Relaxed structures from a DFT study of one Sn atom on free-standing monolayer 1H-WS2 with two neighbouring empty S columns

They can include metastable forms and reference structures, such as a clean host or a free molecule. Learned potentials proposed many of the starting structures, and made any amorphous part.

A slab (S50SnW27), relaxed in r2SCAN+rVV10:
78
Lattice="14.2655 8.2362 0 -14.2655 8.2362 0 0 0 17" pbc="T T F"
S -2.336 4.045 6.538
S 0.741 4.02 6.539
S -5.538 4.11 6.539
S 3.929 4.07 6.527
S 7.129 4.118 6.516
S -3.97 6.848 6.526
S 2.376 6.842 6.519
S -7.185 6.866 6.538
S -0.795 6.853 6.521
S 5.562 6.866 6.521
S 8.788 6.89 6.523
S -8.788 9.596 6.538
S -5.567 9.604 6.52
S -2.369 9.619 6.51
S 0.805 9.616 6.514
S 3.965 9.63 6.526
S 7.178 9.622 6.531
S 10.47 9.623 6.539
S -3.937 12.368 6.506
S -0.727 12.431 6.503
S 2.315 12.443 6.53
S 5.515 12.377 6.546
S -2.201 15.167 6.519
S 2.149 1.251 6.583
S -10.466 6.902 6.572
W 0.585 2.247 8.127
W -2.158 2.27 8.101
W 3.884 2.255 8.1
W -7.146 5.036 8.096
W -3.946 5.014 8.092
W -0.787 5.016 8.097
W 2.356 5.001 8.083
W 5.537 5.024 8.076
W -12.109 7.707 8.147
W -8.787 7.782 8.106
W -5.568 7.772 8.084
W -2.38 7.783 8.078
W 0.793 7.777 8.075
W 3.964 7.781 8.077
W 7.172 7.782 8.078
W 10.422 7.787 8.078
W -7.159 10.522 8.078
W -3.959 10.534 8.068
W -0.774 10.547 8.065
W 5.559 10.531 8.09
W 8.786 10.517 8.089
W 2.364 10.555 8.083
W -5.523 13.279 8.067
W -2.332 13.297 8.056
W 3.899 13.305 8.107
W 0.766 13.427 8.08
W -0.548 15.827 8.068
S -5.537 4.105 9.647
S 3.942 4.099 9.639
S 7.139 4.126 9.629
S -3.965 6.86 9.643
S -0.794 6.872 9.644
S 2.376 6.851 9.636
S 5.562 6.864 9.631
S 8.786 6.877 9.624
S -8.763 9.616 9.646
S -5.557 9.616 9.632
S -2.368 9.63 9.628
S 0.793 9.617 9.632
S 3.959 9.621 9.64
S 7.176 9.609 9.641
S 10.47 9.609 9.63
S -3.934 12.371 9.624
S -0.745 12.418 9.624
S -2.213 15.113 9.636
S 2.233 1.313 9.695
S -2.335 4.063 9.659
S 0.762 4.075 9.664
S -10.432 6.884 9.678
S -7.167 6.869 9.653
S 2.301 12.426 9.653
S 5.522 12.364 9.651
Sn -0.467 0.865 10.497

A slab (S50SnW27), relaxed in r2SCAN+rVV10:
78
Lattice="14.2655 8.2362 0 -14.2655 8.2362 0 0 0 17" pbc="T T F"
S -2.33 4.036 6.53
S -5.533 4.141 6.514
S 3.919 4.079 6.539
S 7.134 4.13 6.517
S -0.786 6.839 6.546
S 2.356 6.832 6.538
S -10.412 6.884 6.541
S -7.151 6.889 6.52
S -3.941 6.871 6.526
S 5.537 6.864 6.52
S 8.746 6.894 6.506
S 12.04 6.999 6.518
S -8.775 9.619 6.528
S -5.536 9.636 6.522
S 0.793 9.636 6.539
S 3.949 9.625 6.526
S 7.148 9.626 6.509
S 10.403 9.643 6.502
S -2.341 9.657 6.531
S -3.901 12.418 6.523
S 2.339 12.442 6.538
S 5.539 12.373 6.522
S -0.694 12.508 6.539
S 2.159 1.25 6.584
S 0.746 3.973 6.573
W 0.622 2.149 8.147
W -2.253 2.203 8.079
W 3.897 2.252 8.101
W -3.941 5.022 8.083
W -0.792 4.976 8.108
W 2.349 4.987 8.106
W 5.535 5.026 8.079
W -7.132 5.051 8.076
W 8.741 5.066 8.067
W -12.026 7.633 8.129
W -8.755 7.792 8.085
W -5.543 7.795 8.078
W -2.363 7.801 8.09
W 0.79 7.781 8.097
W 3.95 7.779 8.084
W 7.146 7.792 8.068
W 10.353 7.82 8.056
W 13.436 8.103 8.067
W -7.144 10.535 8.077
W 5.553 10.535 8.078
W 8.749 10.544 8.065
W -3.937 10.572 8.079
W -0.762 10.603 8.089
W 2.373 10.563 8.092
W 3.953 13.298 8.098
W -2.307 13.384 8.078
W 0.89 13.482 8.1
S -5.538 4.13 9.632
S 3.949 4.09 9.646
S 7.145 4.135 9.629
S -7.142 6.884 9.636
S -3.951 6.87 9.64
S 5.552 6.868 9.632
S 8.75 6.896 9.624
S 11.987 7.017 9.636
S -8.743 9.616 9.64
S -5.537 9.637 9.631
S 0.789 9.64 9.647
S 3.961 9.623 9.643
S 7.158 9.622 9.628
S 10.383 9.634 9.624
S -2.354 9.662 9.641
S -3.913 12.423 9.625
S 5.557 12.364 9.644
S -0.706 12.515 9.63
S -2.352 4.031 9.653
S 0.748 4.011 9.679
S 2.367 6.846 9.653
S -10.354 6.874 9.665
S -0.794 6.852 9.651
S -12.01 9.529 9.695
S 2.354 12.433 9.659
Sn 0.517 15.648 10.498

A slab (S50SnW27), relaxed in r2SCAN+rVV10:
78
Lattice="14.2655 8.2362 0 -14.2655 8.2362 0 0 0 17" pbc="T T F"
S 0.729 4.058 6.522
S 3.951 4.082 6.524
S -5.514 4.151 6.55
S -7.122 6.903 6.536
S -3.927 6.904 6.546
S 2.391 6.866 6.548
S -8.755 9.651 6.511
S 2.125 1.285 6.572
S -2.324 4.081 6.556
S 7.176 4.169 6.555
S -10.395 6.877 6.561
S -0.774 6.9 6.554
S 5.586 6.884 6.553
S 8.837 6.934 6.581
S 7.19 9.645 6.56
S -5.513 9.679 6.552
S -2.33 9.691 6.571
S 0.824 9.669 6.576
S 3.983 9.652 6.568
S 10.471 9.664 6.564
S 5.547 12.394 6.572
S -3.847 12.471 6.598
S -0.691 12.512 6.635
S 2.355 12.473 6.625
S 12.221 7.059 6.663
W -10.392 10.452 8.044
W 0.524 2.228 8.076
W -2.205 2.286 8.132
W -0.778 5.046 8.109
W 2.358 4.992 8.081
W 5.552 5.035 8.098
W -7.11 5.074 8.107
W -3.93 5.061 8.108
W 8.78 5.097 8.126
W -11.922 7.773 8.15
W -8.741 7.819 8.081
W -5.525 7.828 8.098
W -2.349 7.83 8.116
W 0.816 7.806 8.114
W 3.985 7.792 8.11
W 7.19 7.813 8.116
W 10.452 7.873 8.15
W -7.139 10.562 8.097
W -3.92 10.602 8.126
W -0.744 10.596 8.147
W 2.404 10.575 8.145
W 5.587 10.556 8.124
W 8.791 10.565 8.117
W 3.973 13.323 8.16
W -2.256 13.397 8.194
W 0.849 13.417 8.239
W 13.605 8.02 8.314
S 0.771 4.031 9.645
S 3.918 4.037 9.614
S -7.128 6.924 9.647
S -8.789 9.63 9.628
S -2.326 4.103 9.674
S -5.516 4.162 9.667
S 7.151 4.154 9.659
S 2.395 6.836 9.653
S -3.941 6.904 9.665
S -0.769 6.89 9.675
S 5.576 6.871 9.66
S 8.798 6.933 9.676
S -10.288 6.955 9.699
S 0.826 9.632 9.692
S 3.999 9.624 9.682
S 7.194 9.642 9.675
S -5.54 9.663 9.659
S -2.348 9.663 9.687
S 10.431 9.688 9.691
S -3.904 12.436 9.698
S -0.721 12.42 9.748
S 2.404 12.398 9.742
S 5.59 12.391 9.689
S 12.014 7.045 9.789
S 0.83 15.225 9.864
Sn 1.734 1.275 10.489

A slab (S50SnW27), relaxed in r2SCAN+rVV10:
78
Lattice="14.2655 8.2362 0 -14.2655 8.2362 0 0 0 17" pbc="T T F"
S 8.796 6.937 6.548
S 12.047 7.028 6.508
S 0.772 3.92 6.643
S -2.335 4.118 6.593
S 3.971 4.122 6.576
S -5.532 4.185 6.598
S 7.203 4.161 6.557
S -0.759 6.831 6.616
S 2.389 6.792 6.624
S -7.174 6.924 6.629
S -3.938 6.902 6.592
S 5.592 6.894 6.563
S -13.313 8.714 6.629
S -8.687 9.622 6.578
S -5.476 9.648 6.572
S -2.298 9.646 6.575
S 0.84 9.604 6.596
S 4.004 9.602 6.586
S 7.174 9.663 6.572
S 10.385 9.704 6.553
S -3.843 12.435 6.558
S 2.462 12.368 6.577
S 5.568 12.397 6.607
S -0.64 12.474 6.583
S -10.463 6.935 6.672
W 5.599 5.066 8.115
W 8.806 5.1 8.099
W 4.004 7.766 8.143
W 7.192 7.821 8.118
W 10.396 7.881 8.105
W 13.366 8.236 8.094
W -7.06 10.565 8.122
W -3.876 10.589 8.12
W -0.721 10.578 8.139
W 8.757 10.58 8.141
W -2.243 13.402 8.102
W 0.398 2.206 8.248
W -2.329 2.317 8.155
W 2.397 4.928 8.181
W -0.77 4.988 8.191
W -7.122 5.074 8.169
W -3.94 5.077 8.161
W -5.524 7.827 8.152
W -2.342 7.81 8.153
W 0.819 7.769 8.162
W -8.765 7.868 8.194
W 2.432 10.503 8.158
W 5.584 10.542 8.153
W -10.128 10.613 8.186
W 1.018 13.302 8.17
W 3.992 13.283 8.194
W -12.22 7.295 8.253
S -3.847 12.453 9.649
S -2.361 4.106 9.742
S -5.525 4.163 9.717
S 4.051 4.168 9.744
S 7.226 4.177 9.668
S 2.407 6.821 9.702
S -7.137 6.92 9.717
S -3.939 6.914 9.719
S -0.77 6.865 9.721
S 5.619 6.885 9.685
S 8.806 6.926 9.661
S 12.028 7.01 9.667
S 0.826 9.616 9.709
S 4.011 9.589 9.717
S 7.186 9.633 9.7
S -8.597 9.664 9.75
S -5.467 9.68 9.688
S -2.314 9.671 9.697
S 10.378 9.666 9.715
S 5.59 12.365 9.738
S -0.681 12.482 9.689
S 0.78 3.991 9.809
S -10.418 6.904 9.794
S 2.441 12.338 9.768
S -13.627 8.489 9.905
Sn -11.451 9.781 10.492

A slab (S50SnW27), relaxed in r2SCAN+rVV10:
78
Lattice="14.2655 8.2362 0 -14.2655 8.2362 0 0 0 17" pbc="T T F"
Sn 2.233 4.919 6.043
S -12.019 9.42 7.726
S 0.657 3.873 7.773
S -2.379 4.007 7.797
S 3.995 4.018 7.76
S -5.544 4.119 7.795
S -10.395 6.849 7.785
S -0.824 6.84 7.765
S -7.151 6.862 7.794
S -3.967 6.859 7.789
S 2.347 6.911 7.755
S 5.572 6.88 7.763
S 8.777 6.893 7.785
S 12.085 7.038 7.757
S -8.737 9.571 7.778
S -5.537 9.627 7.793
S 3.953 9.644 7.781
S 7.162 9.624 7.788
S 10.395 9.61 7.78
S -2.363 9.661 7.79
S 0.767 9.655 7.784
S -7.101 12.364 7.779
S -3.892 12.427 7.798
S 5.542 12.36 7.792
S -0.716 12.521 7.796
S 2.311 12.458 7.805
W 0.712 1.948 9.317
W -2.273 2.125 9.345
W -3.956 5.011 9.349
W -0.825 4.978 9.322
W 2.334 4.961 9.281
W 5.549 5.039 9.316
W 8.754 5.065 9.343
W -12.04 7.64 9.335
W -8.759 7.767 9.348
W -2.379 7.793 9.337
W 0.751 7.779 9.322
W 3.97 7.78 9.321
W 7.162 7.788 9.337
W -10.37 10.433 9.315
W -7.149 10.527 9.336
W 5.552 10.529 9.347
W -3.943 10.573 9.348
W -0.778 10.605 9.345
W 2.353 10.558 9.341
W -7.138 5.032 9.357
W -5.552 7.784 9.351
W 10.38 7.811 9.352
W 13.462 7.994 9.361
W 8.755 10.526 9.353
W 3.945 13.282 9.352
W -2.294 13.397 9.354
W 0.81 13.523 9.351
S 0.75 3.929 10.808
S 3.915 4.069 10.834
S 2.35 6.806 10.84
S -2.343 4.01 10.882
S -5.537 4.118 10.914
S 7.131 4.135 10.885
S -0.8 6.827 10.887
S -10.408 6.863 10.909
S -7.155 6.871 10.913
S -3.952 6.862 10.905
S 5.544 6.858 10.886
S 8.76 6.889 10.905
S -12.017 9.455 10.915
S -8.762 9.601 10.89
S -5.546 9.635 10.898
S 0.775 9.625 10.891
S 3.944 9.61 10.894
S 7.154 9.61 10.907
S 10.401 9.612 10.923
S -2.359 9.651 10.899
S -3.903 12.425 10.9
S 2.309 12.449 10.893
S 5.538 12.353 10.916
S -0.716 12.512 10.906
S 12.074 7.034 10.957

A slab (S50SnW27), relaxed in r2SCAN+rVV10:
78
Lattice="14.2655 8.2362 0 -14.2655 8.2362 0 0 0 17" pbc="T T F"
Sn 0.509 15.64 6.503
S -2.355 4.016 7.347
S 0.745 3.996 7.322
S -0.798 6.836 7.349
S 2.365 6.831 7.347
S -10.358 6.858 7.335
S -12.012 9.515 7.306
S 2.351 12.416 7.341
S -5.541 4.114 7.368
S 3.946 4.075 7.355
S -7.146 6.868 7.364
S -3.955 6.854 7.361
S 5.549 6.852 7.369
S 8.747 6.88 7.377
S 11.985 7 7.365
S -8.746 9.6 7.361
S -5.54 9.621 7.37
S -2.357 9.646 7.359
S 0.786 9.623 7.354
S 3.958 9.607 7.358
S 7.155 9.606 7.372
S 10.381 9.618 7.376
S 5.553 12.348 7.356
S -7.123 12.355 7.372
S -3.916 12.407 7.376
S -0.709 12.497 7.37
W 0.619 2.134 8.853
W -2.256 2.187 8.921
W -7.135 5.035 8.925
W -3.944 5.006 8.917
W -0.795 4.96 8.893
W 2.346 4.971 8.895
W 5.532 5.011 8.922
W 8.738 5.05 8.934
W -12.03 7.618 8.871
W -8.759 7.776 8.916
W -5.546 7.778 8.923
W -2.367 7.785 8.91
W 0.787 7.765 8.904
W 3.947 7.763 8.916
W 7.143 7.776 8.932
W 10.35 7.804 8.944
W 13.433 8.088 8.935
W -10.371 10.472 8.9
W -7.147 10.519 8.924
W 2.369 10.547 8.908
W 5.55 10.519 8.922
W 8.746 10.528 8.935
W -3.941 10.556 8.922
W -0.765 10.586 8.912
W 3.949 13.282 8.902
W -2.309 13.367 8.923
W 0.886 13.465 8.899
S 0.743 3.957 10.428
S -12.109 9.471 10.416
S -2.333 4.02 10.47
S -5.536 4.125 10.486
S 3.916 4.063 10.462
S -0.789 6.823 10.455
S 2.353 6.816 10.463
S 5.534 6.849 10.481
S -10.417 6.867 10.459
S -7.154 6.872 10.48
S -3.944 6.855 10.474
S 8.743 6.879 10.494
S 12.036 6.983 10.482
S -8.777 9.603 10.473
S -5.539 9.62 10.479
S -2.344 9.641 10.47
S 0.79 9.62 10.462
S 3.946 9.609 10.474
S 7.145 9.611 10.491
S 10.4 9.627 10.497
S -7.135 12.351 10.484
S -3.904 12.402 10.477
S 2.335 12.426 10.462
S 5.536 12.357 10.478
S -0.697 12.491 10.462

A slab (S50SnW27), relaxed in r2SCAN+rVV10:
78
Lattice="14.2655 8.2362 0 -14.2655 8.2362 0 0 0 17" pbc="T T F"
S -2.361 4.009 6.113
S 0.704 4.013 6.109
S -5.574 4.084 6.098
S 7.099 4.109 6.123
S -7.232 6.848 6.112
S -4.017 6.835 6.102
S -0.845 6.843 6.098
S 2.325 6.822 6.11
S 5.533 6.841 6.12
S -10.519 6.89 6.132
S 8.773 6.871 6.112
S -5.613 9.605 6.122
S -2.418 9.615 6.097
S 0.749 9.605 6.093
S 3.919 9.599 6.1
S 7.145 9.593 6.1
S 10.448 9.59 6.101
S 5.473 12.349 6.104
S -3.969 12.371 6.101
S -0.79 12.418 6.08
S 2.256 12.421 6.108
S -2.171 15.162 6.052
S 2.139 1.305 6.155
S 3.892 4.059 6.177
S -8.843 9.594 6.179
W -0.629 15.851 7.641
W -2.181 2.185 7.658
W 0.536 2.242 7.698
W 3.819 2.238 7.738
W -7.186 5.003 7.657
W -3.987 4.986 7.655
W -0.833 5.005 7.669
W 2.28 4.997 7.686
W 5.532 5.018 7.691
W 8.722 5.039 7.673
W -12.198 7.747 7.685
W -8.843 7.731 7.684
W -5.614 7.753 7.668
W -2.428 7.77 7.656
W 0.738 7.769 7.658
W 3.921 7.762 7.666
W 7.151 7.771 7.663
W 10.424 7.778 7.654
W -7.186 10.529 7.693
W -3.994 10.532 7.664
W -0.823 10.541 7.652
W 2.317 10.534 7.652
W 5.52 10.508 7.654
W 8.758 10.492 7.652
W -2.359 13.307 7.653
W 3.854 13.275 7.664
W 0.665 13.423 7.653
S -2.376 4.008 9.205
S -5.571 4.079 9.208
S 3.884 4.168 9.249
S -7.21 6.82 9.225
S -4.008 6.827 9.216
S -10.512 6.851 9.228
S -0.85 6.856 9.221
S 2.314 6.857 9.227
S 5.54 6.877 9.224
S 8.785 6.887 9.211
S -5.578 9.594 9.226
S -2.406 9.615 9.215
S 0.748 9.612 9.212
S 3.917 9.612 9.213
S 7.148 9.603 9.21
S 10.447 9.59 9.207
S 5.478 12.34 9.209
S -3.949 12.374 9.223
S -0.79 12.419 9.224
S 2.248 12.412 9.199
S -2.158 15.169 9.245
S 1.98 1.213 9.295
S 0.679 4.041 9.26
S 7.13 4.127 9.25
S -8.755 9.528 9.252
Sn 3.735 2.208 10.948

A slab (S50SnW27), relaxed in r2SCAN+rVV10:
78
Lattice="14.2655 8.2362 0 -14.2655 8.2362 0 0 0 17" pbc="T T F"
Sn -10.474 10.413 6.051
S 3.885 4.17 7.747
S 7.15 4.156 7.749
S -10.416 6.848 7.74
S -12.214 9.39 7.705
S -2.382 4.021 7.8
S 0.688 3.988 7.772
S -5.556 4.123 7.788
S -7.159 6.856 7.773
S -3.972 6.867 7.787
S -0.83 6.854 7.79
S 2.312 6.864 7.774
S 5.53 6.89 7.773
S 8.753 6.91 7.777
S 12.068 7.064 7.755
S -8.703 9.559 7.75
S -5.529 9.641 7.775
S 3.919 9.633 7.784
S 7.134 9.626 7.784
S 10.371 9.623 7.776
S -2.364 9.669 7.79
S 0.757 9.653 7.792
S -3.898 12.446 7.788
S 5.523 12.353 7.779
S -0.726 12.534 7.793
S 2.294 12.456 7.795
W -2.298 2.144 9.347
W 0.621 2.081 9.314
W 3.859 2.233 9.261
W -7.157 5.035 9.342
W -3.974 5.021 9.348
W -0.831 4.981 9.336
W 2.285 4.993 9.315
W 5.536 5.029 9.306
W 8.736 5.079 9.326
W -12.046 7.625 9.301
W -8.788 7.757 9.314
W -5.572 7.796 9.334
W -2.395 7.807 9.346
W 0.75 7.792 9.342
W 3.918 7.779 9.332
W 7.135 7.793 9.336
W 10.355 7.82 9.347
W 5.526 10.529 9.343
W 8.729 10.534 9.348
W -7.143 10.562 9.308
W -3.95 10.589 9.337
W -0.789 10.62 9.348
W 2.335 10.571 9.345
W 3.929 13.293 9.331
W -2.307 13.419 9.346
W 0.812 13.536 9.342
W 13.422 8.048 9.36
S 3.898 4.062 10.821
S -12.055 9.482 10.844
S -8.794 9.621 10.823
S -2.37 4.024 10.891
S 0.718 3.962 10.867
S -5.562 4.127 10.907
S 7.119 4.139 10.876
S -0.824 6.845 10.896
S 2.325 6.83 10.887
S -10.429 6.884 10.89
S -7.184 6.883 10.889
S -3.982 6.876 10.9
S 5.522 6.854 10.877
S 8.739 6.895 10.898
S 12.054 7.055 10.949
S 0.76 9.648 10.901
S 3.921 9.621 10.897
S 7.128 9.616 10.903
S 10.369 9.624 10.92
S -5.564 9.652 10.879
S -2.375 9.672 10.9
S -3.918 12.443 10.887
S 5.515 12.364 10.902
S -0.725 12.534 10.899
S 2.302 12.468 10.887
